Relaxed structures from a DFT study of MeOH adsorbed on Si(111), with one Cl on each top Si atom

They can include metastable forms and reference structures, such as a clean host or a free molecule. Learned potentials proposed many of the starting structures, and made any amorphous part.

A slab (CCl9H13OSi54), relaxed in r2SCAN+rVV10 with the first 27 atoms held:
78
Lattice="11.531 0 0 -5.7655 9.9862 0 0 0 28" pbc="T T F"
H 1.921 1.11 5
H 5.765 1.11 5
H 9.609 1.11 5
H 0 4.439 5
H 3.843 4.439 5
H 7.687 4.439 5
H -1.922 7.767 5
H 1.921 7.767 5
H 5.765 7.767 5
Si 1.922 1.11 6.495
Si 5.766 1.11 6.495
Si 9.609 1.11 6.495
Si 0 4.438 6.495
Si 3.844 4.438 6.495
Si 7.687 4.438 6.495
Si -1.922 7.767 6.495
Si 1.922 7.767 6.495
Si 5.766 7.767 6.495
Si 0 0 7.28
Si 3.844 0 7.28
Si 7.687 0 7.28
Si -1.922 3.329 7.28
Si 1.922 3.329 7.28
Si 5.766 3.329 7.28
Si -3.844 6.657 7.28
Si 0 6.657 7.28
Si 3.844 6.657 7.28
Si 3.844 0 9.629
Si 7.688 0 9.628
Si -1.922 3.328 9.628
Si 1.923 3.328 9.629
Si 5.766 3.328 9.629
Si -3.844 6.657 9.629
Si 0 6.657 9.628
Si 3.844 6.657 9.629
Si -5.766 9.985 9.628
Si 0.001 2.218 10.413
Si 3.845 2.219 10.416
Si 7.688 2.219 10.416
Si -1.921 5.547 10.414
Si 1.923 5.547 10.415
Si 5.766 5.547 10.417
Si -3.843 8.876 10.414
Si 0.001 8.876 10.414
Si 3.844 8.876 10.416
Si 0 2.215 12.768
Si 3.845 2.218 12.772
Si 7.687 2.218 12.772
Si -1.924 5.549 12.769
Si 1.925 5.548 12.771
Si 5.766 5.547 12.773
Si -3.845 8.877 12.769
Si 0 8.877 12.769
Si 3.844 8.876 12.772
Si 1.924 1.109 13.542
Si 5.766 1.108 13.545
Si 9.61 1.109 13.543
Si 0.001 4.436 13.529
Si 3.845 4.436 13.544
Si 7.689 4.437 13.543
Si -1.922 7.768 13.537
Si 1.921 7.767 13.541
Si 5.767 7.766 13.543
Cl 1.925 1.105 15.603
Cl 5.768 1.102 15.604
Cl 9.611 1.108 15.604
Cl 0.002 4.41 15.598
Cl 3.841 4.439 15.605
Cl 7.696 4.44 15.605
Cl -1.91 7.773 15.598
Cl 1.927 7.769 15.606
Cl 5.771 7.765 15.604
H 0.076 6.538 17.238
H -2 5.788 17.96
O -0.147 6.744 18.15
H -0.692 4.779 18.628
C -1.104 5.794 18.592
H -1.395 6.083 19.601

A slab (CCl9H13OSi54), relaxed in r2SCAN+rVV10 with the first 27 atoms held:
78
Lattice="11.531 0 0 -5.7655 9.9862 0 0 0 28" pbc="T T F"
H 1.921 1.11 5
H 5.765 1.11 5
H 9.609 1.11 5
H 0 4.439 5
H 3.843 4.439 5
H 7.687 4.439 5
H -1.922 7.767 5
H 1.921 7.767 5
H 5.765 7.767 5
Si 1.922 1.11 6.495
Si 5.766 1.11 6.495
Si 9.609 1.11 6.495
Si 0 4.438 6.495
Si 3.844 4.438 6.495
Si 7.687 4.438 6.495
Si -1.922 7.767 6.495
Si 1.922 7.767 6.495
Si 5.766 7.767 6.495
Si 0 0 7.28
Si 3.844 0 7.28
Si 7.687 0 7.28
Si -1.922 3.329 7.28
Si 1.922 3.329 7.28
Si 5.766 3.329 7.28
Si -3.844 6.657 7.28
Si 0 6.657 7.28
Si 3.844 6.657 7.28
Si 0.001 0 9.628
Si 7.687 0.001 9.628
Si -1.921 3.329 9.629
Si 1.922 3.329 9.629
Si 5.767 3.329 9.628
Si -3.842 6.657 9.628
Si 0.001 6.657 9.629
Si 3.844 6.658 9.628
Si -1.92 9.985 9.628
Si 0.001 2.219 10.416
Si 3.845 2.218 10.413
Si 7.689 2.219 10.416
Si -1.92 5.547 10.417
Si 1.923 5.548 10.415
Si 5.767 5.548 10.414
Si -3.842 8.877 10.414
Si 0.002 8.876 10.417
Si 3.844 8.877 10.413
Si 0.001 2.219 12.772
Si 3.846 2.216 12.768
Si 7.69 2.219 12.772
Si -1.92 5.548 12.773
Si 1.921 5.548 12.771
Si 5.77 5.55 12.769
Si -3.839 8.878 12.768
Si 0.003 8.876 12.774
Si 3.846 8.879 12.767
Si 1.924 1.11 13.542
Si 5.769 1.109 13.543
Si 9.612 1.109 13.544
Si 0.002 4.437 13.544
Si 3.847 4.437 13.53
Si 7.689 4.438 13.543
Si -1.919 7.766 13.544
Si 1.927 7.767 13.543
Si 5.77 7.771 13.534
Cl 1.925 1.107 15.603
Cl 5.769 1.108 15.604
Cl 9.611 1.104 15.604
Cl 0.006 4.44 15.605
Cl 3.85 4.411 15.599
Cl 7.682 4.44 15.605
Cl -1.922 7.766 15.605
Cl 1.928 7.767 15.607
Cl 5.76 7.782 15.595
H 3.809 6.525 17.241
H 5.941 5.919 17.946
O 4.016 6.716 18.16
H 4.718 4.785 18.57
C 5.046 5.831 18.572
H 5.309 6.106 19.592

A slab (CCl9H13OSi54), relaxed in r2SCAN+rVV10 with the first 27 atoms held:
78
Lattice="11.531 0 0 -5.7655 9.9862 0 0 0 28" pbc="T T F"
H 1.921 1.11 5
H 5.765 1.11 5
H 9.609 1.11 5
H 0 4.439 5
H 3.843 4.439 5
H 7.687 4.439 5
H -1.922 7.767 5
H 1.921 7.767 5
H 5.765 7.767 5
Si 1.922 1.11 6.495
Si 5.766 1.11 6.495
Si 9.609 1.11 6.495
Si 0 4.438 6.495
Si 3.844 4.438 6.495
Si 7.687 4.438 6.495
Si -1.922 7.767 6.495
Si 1.922 7.767 6.495
Si 5.766 7.767 6.495
Si 0 0 7.28
Si 3.844 0 7.28
Si 7.687 0 7.28
Si -1.922 3.329 7.28
Si 1.922 3.329 7.28
Si 5.766 3.329 7.28
Si -3.844 6.657 7.28
Si 0 6.657 7.28
Si 3.844 6.657 7.28
Si 0 0 9.628
Si 3.844 0 9.628
Si 7.688 0 9.628
Si -1.921 3.329 9.629
Si 1.922 3.329 9.628
Si 5.766 3.329 9.628
Si -3.842 6.658 9.628
Si -0.001 6.657 9.628
Si 3.844 6.658 9.628
Si 0.001 2.218 10.416
Si 3.844 2.22 10.414
Si 7.689 2.219 10.415
Si -1.921 5.547 10.417
Si 1.922 5.548 10.413
Si 5.767 5.548 10.413
Si -3.843 8.877 10.416
Si 0.001 8.876 10.414
Si 3.845 8.877 10.415
Si 0.001 2.219 12.772
Si 3.845 2.216 12.77
Si 7.69 2.219 12.77
Si -1.921 5.548 12.773
Si 1.92 5.549 12.768
Si 5.769 5.549 12.768
Si -3.842 8.876 12.771
Si 0.001 8.874 12.768
Si 3.845 8.877 12.771
Si 1.923 1.109 13.542
Si 5.769 1.107 13.536
Si 9.611 1.109 13.543
Si 0.001 4.437 13.544
Si 3.845 4.439 13.528
Si 7.688 4.437 13.542
Si -1.92 7.767 13.544
Si 1.923 7.767 13.541
Si 5.767 7.767 13.542
Cl 1.925 1.105 15.606
Cl 5.756 1.097 15.598
Cl 9.608 1.11 15.604
Cl 0.008 4.435 15.604
Cl 7.682 4.436 15.604
Cl 3.845 4.465 15.597
Cl -1.92 7.771 15.604
Cl 1.922 7.767 15.602
Cl 5.769 7.766 15.603
H 3.792 2.362 17.229
H 5.913 2.92 18.021
O 3.966 2.157 18.153
C 4.992 3.027 18.606
H 4.681 4.078 18.585
H 5.205 2.753 19.638
